Relaxed structures: Hf3Si on amorphous HfSiO4

The learned potential PET-MAD made the oxide and the electrode by melting and quenching. DFT then relaxed the atoms toward forces of 0.1 eV/Å.

A periodic stack of oxide and electrode (Hf64O76Si34), relaxed in r2SCAN:
174
Lattice="10.5 0 0 0 10.5 0 0 0 25.7974" pbc="T T T"
Si 3.559 3.852 0.127
O 7.089 5.103 0.074
Si 6.76 3.516 0.199
Si 6.241 6.491 0.199
O 3.257 8.152 0.293
Si 2.727 9.676 0.343
O 0.012 6.21 0.7
O 7.129 7.695 0.745
Si 10.173 10.048 0.946
O 6.418 0.01 0.955
Si 3.475 6.676 0.974
O 1.32 9.769 1.233
O 3.65 0.164 1.29
O 5.035 6.407 1.327
O 7.481 3.01 1.543
O 10.187 1 1.713
O 3.232 3.45 1.672
O 0.203 3.644 1.679
O 9.336 8.937 1.702
Si 5.145 0.255 2.001
Hf 7.42 8.978 2.243
O 2.516 6.596 2.271
Hf 9.177 2.71 2.506
Hf 0.38 5.403 2.488
O 5.272 1.532 2.943
O 5.301 9.413 2.926
Hf 1.392 0.775 2.974
O 8.06 0.192 3.192
Si 3.087 3.494 3.277
O 9.26 4.648 3.546
O 1.952 4.566 3.666
O 2.812 1.969 3.779
O 0.14 1.986 4.045
O 7.097 8.114 4.04
O 4.396 3.833 4.21
O 8.093 2.455 4.289
Hf 2.792 6.53 4.347
O 0.645 6.779 4.316
O 1.126 10.026 4.289
O 4.828 6.737 4.522
Si 7.902 0.844 4.63
O 3.056 8.421 4.818
Hf 4.924 1.822 4.927
Hf 5.055 8.832 4.952
O 6.46 0.497 5.273
O 3.959 0.125 5.38
Hf 8.432 4.199 5.418
O 7.21 5.865 5.443
Si 7.505 7.467 5.469
Si 10.346 1.675 5.64
O 9.11 0.593 5.698
O 9.035 7.862 5.699
O 6.432 3.347 5.816
Hf 5.182 5.084 5.789
Si 10.436 7.037 5.774
O 3.103 5.588 6.095
Hf 2.18 9.818 6.08
O 9.917 3.084 6.303
O 9.976 5.579 6.339
O 1.122 1.139 6.466
O 6.397 8.153 6.458
O 0.956 8.007 6.634
Hf 6.797 2.727 7.874
Hf 2.998 6.167 8.078
Hf 10.146 4.419 8.189
Si 5.469 5.025 8.361
Hf 1.249 1.355 8.617
Hf 5.766 7.873 8.636
Hf 0.776 8.706 8.721
Hf 3.55 9.835 8.928
Si 6.038 0.376 9.159
Hf 4.157 2.479 9.171
Hf 8.65 10.243 9.159
Hf 8.552 7.32 9.28
Si 8.924 2.349 9.525
Si 2.009 4.066 9.608
Hf 7.621 4.777 10.115
Hf 0.443 6.238 10.433
Si 2.643 7.712 10.438
Hf 4.337 5.385 10.62
Si 4.581 0.503 11.196
Si 9.765 8.795 11.17
Hf 10.476 3.517 11.287
Si 6.523 6.976 11.346
Hf 1.934 0.026 11.375
Hf 6.709 2.2 11.385
Hf 7.017 9.538 11.539
Hf 9.491 0.817 12.034
Hf 3.536 2.881 12.2
Hf 4.301 8.283 12.323
Hf 2.429 5.734 12.517
Hf 8.932 6.615 12.699
Si 8.245 3.893 12.952
Hf 1.188 8.204 12.968
Si 1.155 2.033 13.128
Hf 5.718 5.134 13.194
Si 7.329 0.538 13.771
Hf 4.627 0.321 13.875
Hf 0.427 4.463 14.144
Hf 6.496 7.911 14.506
Hf 9.056 9.226 14.655
Hf 1.418 0.035 14.822
Hf 6.358 2.886 14.823
Hf 9.332 1.96 15.092
Hf 3.153 2.646 15.242
Hf 8.257 5.379 15.31
Hf 3.101 5.515 15.357
Hf 3.599 8.437 15.416
Hf 0.433 7.15 15.587
Hf 6.739 0.088 16.393
Hf 5.701 5.457 16.732
Si 0.998 2.071 16.793
Hf 0.606 4.722 17.132
Si 1.528 9.02 17.146
Si 5.265 2.286 17.243
Hf 8.089 7.705 17.32
Hf 9.903 0.018 17.442
Hf 7.808 3.179 17.425
Si 5.492 8.237 17.384
Hf 3.114 0.569 17.591
Hf 2.951 6.896 17.841
Hf 3.272 3.767 18.175
O 9.57 4.061 18.783
Hf 0.434 2.508 19.347
O 8.983 6.802 19.254
O 10.043 0.585 19.477
O 2.492 1.646 19.523
O 7.192 4.702 19.615
Si 8.712 5.161 19.628
O 3.794 3.682 20.332
O 7.627 0.249 20.434
Si 9.134 0.686 20.829
O 5.895 2.262 20.835
Si 9.728 7.004 20.774
O 0.794 7.303 20.848
Si 2.894 2.449 20.899
Hf 5.725 4.23 20.951
O 9.432 5.398 21.091
O 9.212 2.3 21.19
O 1.442 3.138 21.315
Si 6.429 0.849 21.354
O 5.267 10.263 21.555
O 8.845 7.968 21.681
O 9.761 10.342 22.024
O 3.304 1.624 22.217
O 4.674 5.47 22.238
O 6.456 7.364 22.274
O 1.956 9.533 22.263
O 7.125 4.16 22.403
Hf 1.879 7.461 22.509
O 7.224 1.208 22.79
O 3.889 7.921 22.868
Hf 3.793 10.237 22.857
Hf 8.447 2.991 23.03
Si 5.121 6.81 22.999
Si 7.842 7.84 22.966
O 1.427 5.626 23.343
Hf 1.283 3.453 23.381
Hf 0.464 10.26 23.548
O 0.324 1.758 23.597
O 7.573 9.197 23.794
O 9.908 4.189 23.916
O 0.549 8.006 23.877
O 8.496 6.756 23.966
O 5.053 0.1 24.356
Hf 6.899 0.309 24.648
Hf 10.262 6.179 24.571
O 5.483 6.737 24.582
O 2.388 10.244 24.681
O 2.644 3.159 24.801
O 7.444 2.501 24.871
O 9.768 10.231 25.216
O 5.136 3.424 25.789
O 3.15 5.44 25.764

A periodic stack of oxide and electrode (Hf64O76Si34), relaxed in r2SCAN:
174
Lattice="10.5 0 0 0 10.5 0 0 0 26.0475" pbc="T T T"
O 8.283 3.71 0.189
O 5.66 7.49 0.269
O 9.271 8.488 0.25
O 4.377 0.232 0.405
O 6.304 1.793 0.534
O 9.453 0.785 0.557
Hf 6.335 3.79 0.841
O 2.307 8.882 0.939
O 4.631 5.047 1.069
O 6.661 9.775 1.089
Si 5.659 0.54 1.371
Hf 2.583 0.573 1.427
O 0.734 3.952 1.38
O 2.518 6.543 1.387
Hf 2.655 4.281 1.517
O 9.708 6.358 1.473
O 3.213 2.405 1.62
Si 6.105 8.31 1.576
Si 9.681 0.907 2.155
Hf 9.54 4.271 2.231
O 7.444 4.864 2.281
O 7.294 7.608 2.35
O 0.782 0.727 2.521
Hf 9.125 8.137 2.576
O 4.837 8.484 2.564
O 9.147 2.345 2.669
O 9.023 10.088 2.825
O 5.385 0.682 2.95
Hf 2.761 7.899 2.871
O 5.577 3.463 3.051
O 2.917 9.964 3.204
O 2.706 4.66 3.469
Si 6.475 4.723 3.58
O 0.836 8.07 3.556
O 10.016 4.941 4.027
O 5.678 6.043 3.987
O 2.161 2.194 4.34
Hf 4.809 9.764 4.424
O 9.019 7.756 4.513
Hf 1.553 0.372 4.657
O 3.687 7.504 4.676
Si 2.532 3.7 4.754
O 7.12 4.065 4.919
Si 0.02 7.993 5.031
Hf 5.618 2.542 5.077
Si 5.138 6.949 5.234
O 5.968 8.354 5.415
O 5.773 0.635 5.523
Si 0.077 5.144 5.533
O 3.943 3.601 5.602
O 3.205 10.187 5.577
O 0.295 9.455 5.677
O 1.427 4.291 5.767
O 0.516 6.699 5.853
O 5.446 6.125 6.617
O 9.509 4.647 6.66
Hf 7.427 4.971 6.924
O 6.118 2.942 6.999
Hf 0.064 0.116 7.54
Hf 2.835 0.075 7.58
Hf 6.799 8.222 7.73
Hf 5.583 0.618 7.76
Hf 4.078 3.212 7.817
Si 8.063 0.222 8.089
Hf 10.158 3.773 8.594
Hf 4.738 6.13 8.844
Si 1.814 2.137 8.954
Hf 7.123 2.825 9.006
Hf 1.502 7.2 9.229
Hf 7.976 5.671 9.636
Hf 4.146 8.983 9.582
Hf 9.154 8.849 9.835
Si 9.388 1.256 9.94
Hf 1.328 10.03 10.204
Hf 2.601 4.486 10.372
Hf 4.08 1.496 10.505
Hf 6.903 0.257 10.645
Hf 6.428 7.677 10.817
Si 10.385 5.126 10.867
Hf 5.638 4.512 11.371
Hf 0.969 2.403 11.547
Hf 8.397 2.948 11.874
Hf 3.398 7.151 11.969
Si 4.878 9.618 12.085
Hf 0.293 7.786 12.164
Hf 9.782 0.151 12.414
Hf 8.373 5.842 12.612
Hf 3.396 2.998 12.994
Hf 2.401 10.383 12.975
Si 5.884 6.62 13.284
Hf 1.065 5.072 13.368
Hf 7.574 8.896 13.389
Hf 5.86 1.036 13.66
Hf 6.455 3.934 14.207
Si 8.431 1.59 14.328
Hf 0.694 2.167 14.583
Si 9.626 7.035 14.603
Hf 3.979 5.339 14.658
Hf 4.656 8.838 14.767
Hf 1.873 7.569 15.005
Hf 10.13 9.72 15.328
Hf 9.143 4.242 15.639
Si 2.324 10.347 15.628
Hf 7.071 6.796 15.764
Hf 3.904 2.119 15.861
Hf 7.165 10.07 16.081
Si 6.756 2.27 16.32
Hf 1.796 4.685 16.442
Si 9.192 1.359 16.61
Si 4.244 6.97 16.792
Hf 10.131 7.222 17.257
Hf 5.595 4.412 17.419
Hf 1.015 1.891 17.625
Hf 2.368 8.787 17.752
Si 8.045 5.483 17.931
Si 10.333 9.801 18.049
Si 10.266 4.583 18.204
Si 3.835 2.113 18.532
Hf 8.269 2.868 18.565
O 4.532 3.562 19.18
O 2.286 2.03 19.359
O 4.727 1.146 19.829
O 3.408 8.958 19.792
O 7.47 2.597 20.477
O 2.08 6.613 20.564
O 4.744 6.702 20.657
Si 3.382 7.586 20.652
Hf 5.47 2.841 20.833
Hf 1.546 2.102 21.222
Hf 4.173 10.397 21.397
O 10.158 2.099 21.625
O 1.828 4.109 21.676
O 2.054 0.155 21.801
O 3.683 2.255 21.834
Si 1.484 5.687 21.768
O 7.055 5.757 21.762
O 5.872 9.401 21.788
Si 5.503 6.015 21.921
O 4.872 4.491 22.073
O 10.461 6.01 22.12
O 8.308 10.455 22.092
Hf 8.314 1.905 22.186
O 3.302 8.279 22.172
O 6.149 1.676 22.528
Si 7.254 9.351 22.639
Hf 8.658 6.06 22.927
O 8.055 7.973 22.872
O 2.538 5.97 23.063
Hf 3.417 3.668 23.318
O 5.033 6.831 23.278
O 8.455 3.915 23.396
O 4.051 0.128 23.545
O 1.843 2.116 23.488
Si 3.455 7.293 23.549
Hf 1.948 10.382 23.78
O 0.032 10.04 24.103
O 6.96 9.899 24.221
Hf 5.573 1.079 24.376
O 8.204 1.667 24.396
O 4.729 2.845 24.519
O 2.622 8.44 24.492
Si 8.802 3.161 24.806
O 8.989 6.198 24.876
Si 1.391 2.574 25.014
O 10.386 3.022 24.959
Hf 8.899 10.168 25.128
O 3.595 6.543 25.216
O 2.386 3.824 25.261
O 6.162 5.087 25.276
O 0.861 6.995 25.524
O 1.724 1.091 25.66
Si 5.058 6.068 25.89
Si 9.819 6.955 25.995
Si 2.3 7.532 26.031

A periodic stack of oxide and electrode (Hf64O76Si34), relaxed in r2SCAN:
174
Lattice="10.5 0 0 0 10.5 0 0 0 26.9219" pbc="T T T"
O 3.277 9.499 0.106
O 1.262 2.989 0.323
O 0.807 0.081 0.372
Hf 7.113 3.741 0.41
Si 8.269 8.494 0.359
O 7.851 10.07 0.617
O 5.099 7.559 0.806
O 3.575 1.429 0.868
Hf 10.178 4.324 1.082
O 6.609 1.901 1.427
Hf 1.413 1.436 1.601
O 2.116 7.663 1.589
Si 6.941 0.317 1.699
O 7.995 7.67 1.705
O 8.205 4.744 1.877
Hf 4.064 8.685 2.022
O 5.434 10.282 2.087
O 10.271 2.608 2.295
O 0.144 6.034 2.439
Hf 4.506 1.816 2.687
O 4.78 3.746 2.665
O 2.628 10.08 2.734
Si 1.458 6.873 2.87
O 7.776 0.137 3.137
Hf 8.066 6.318 3.104
O 0.272 0.215 3.174
O 2.543 2.163 3.183
O 2.631 6.107 3.679
Si 1.462 9.83 3.84
O 6.21 6.134 3.874
Hf 9.613 1.748 4.009
O 1.21 8.182 4.002
O 4.424 8.219 3.964
O 7.874 2.715 4.091
Hf 4.339 4.92 4.246
O 7.942 8.123 4.304
Si 7.904 9.724 4.494
O 4.484 1.29 4.65
O 9.104 5.546 4.698
O 0.412 2.688 5.102
Hf 2.567 2.008 5.25
O 9.026 0.066 5.315
O 5.62 3.778 5.272
O 2.782 3.997 5.341
O 1.831 10.406 5.319
Si 7.001 3.03 5.382
Hf 5.934 7.611 5.352
O 6.635 9.678 5.552
Hf 2.884 7.689 5.721
O 4.386 6.313 5.84
Si 8.477 5.474 6.157
O 6.843 1.672 6.306
Hf 0.827 4.4 6.335
O 7.958 3.91 6.432
O 1.63 6.267 6.546
O 4.421 8.837 6.546
Hf 5.161 0.339 6.636
O 7.267 6.459 6.59
O 3.403 1.307 7.017
O 9.659 5.646 7.273
Hf 8.095 10.354 7.44
Hf 1.773 0.179 7.842
Hf 6.992 2.581 8.244
Hf 0.721 7.372 8.247
Si 1.459 3.044 8.334
Hf 3.049 5.521 8.276
Hf 3.719 8.487 8.63
Hf 7.779 5.833 8.832
Hf 3.985 2.302 8.934
Si 10.118 9.73 8.872
Si 5.381 4.545 9.117
Hf 5.96 0.116 9.768
Si 3.243 0.012 10.136
Hf 8.744 1.07 10.233
Si 8.609 3.713 10.197
Hf 8.128 8.589 10.2
Hf 0.537 4.628 10.279
Hf 5.45 6.821 10.498
Hf 1.25 1.774 10.731
Hf 2.427 6.828 10.928
Si 10.18 7.049 10.919
Hf 1.011 9.383 11.104
Hf 6.294 2.992 11.181
Hf 3.535 4.279 11.461
Hf 7.906 5.791 11.961
Hf 3.899 1.504 12.164
Hf 4.252 9.016 12.283
Si 6.84 8.237 12.496
Si 9.945 0.614 12.677
Hf 7.012 0.495 12.861
Hf 8.918 3.102 12.996
Hf 0.263 5.534 13.262
Hf 5.122 6.293 13.375
Hf 9.539 8.438 13.377
Hf 1.587 2.9 13.525
Si 2.126 7.635 13.676
Hf 1.708 10.415 13.996
Hf 5.315 3.165 14.074
Si 4.67 0.264 14.412
Hf 8.099 5.676 15.017
Hf 6.714 8.775 15.108
Hf 3.109 5.159 15.194
Hf 9.031 0.54 15.315
Si 7.641 2.93 15.49
Hf 3.607 8.647 15.723
Hf 10.326 3.527 15.822
Hf 2.921 1.889 16.034
Si 5.5 6.541 16.042
Hf 0.8 6.648 16.013
Si 9.101 8.191 16.15
Hf 5.965 0.924 16.727
Hf 0.869 9.567 16.811
Hf 5.242 3.93 16.979
Si 5.609 8.578 17.634
Si 10.396 1.333 17.691
Hf 2.086 4.164 17.82
Hf 3.432 6.692 17.798
Hf 7.527 6.747 17.834
Hf 8.158 9.902 18.043
Hf 8.137 2.586 18.056
Hf 4.281 2.443 19.575
O 0.005 4.632 19.774
O 2.388 3.459 19.882
O 8.174 6.386 19.886
O 8.05 3.714 20.116
O 7.455 9.539 20.086
O 5.082 0.657 20.243
Si 9.023 5.04 20.343
Si 6.5 0.174 20.84
O 5.51 3.379 20.798
Si 1.237 4.173 20.805
O 7.426 1.466 21.153
Si 7 3.023 21.248
Hf 7.094 7.85 21.333
O 1.758 5.542 21.478
O 0.639 3.162 21.904
O 9.244 5.169 21.913
O 1.527 8.119 22.151
O 6.433 9.695 22.221
O 5.586 7.047 22.348
O 8.507 7.517 22.628
O 7.342 3.55 22.719
Si 1.661 6.604 22.694
O 2.969 2.932 23.004
O 1.147 0.951 23.171
Si 1.393 2.541 23.209
Si 9.207 6.146 23.192
Hf 1.936 9.65 23.336
O 5.454 1.581 23.423
O 3.857 9.547 23.383
O 3.118 6.421 23.456
O 0.285 6.306 23.593
Si 4.735 6.442 23.609
O 5.359 4.89 23.759
Hf 5.477 10.308 24.013
Si 6.938 4.33 24.067
O 8.124 5.452 24.245
Hf 4.27 2.902 24.437
O 0.898 3.271 24.583
O 5.097 7.166 25.022
O 1.446 8.789 24.95
O 3.383 1.212 25.22
O 6.514 3.338 25.29
O 3.171 4.053 25.676
Si 1.582 3.943 25.919
O 5.447 0.063 26.041
O 7.234 7.945 26.146
Si 5.923 7.007 26.448
Si 3.927 0.407 26.531
O 0.76 5.217 26.514
O 8.899 3.54 26.717
O 6.332 5.49 26.783
O 9.797 8.301 26.866
Hf 1.216 8.764 26.862
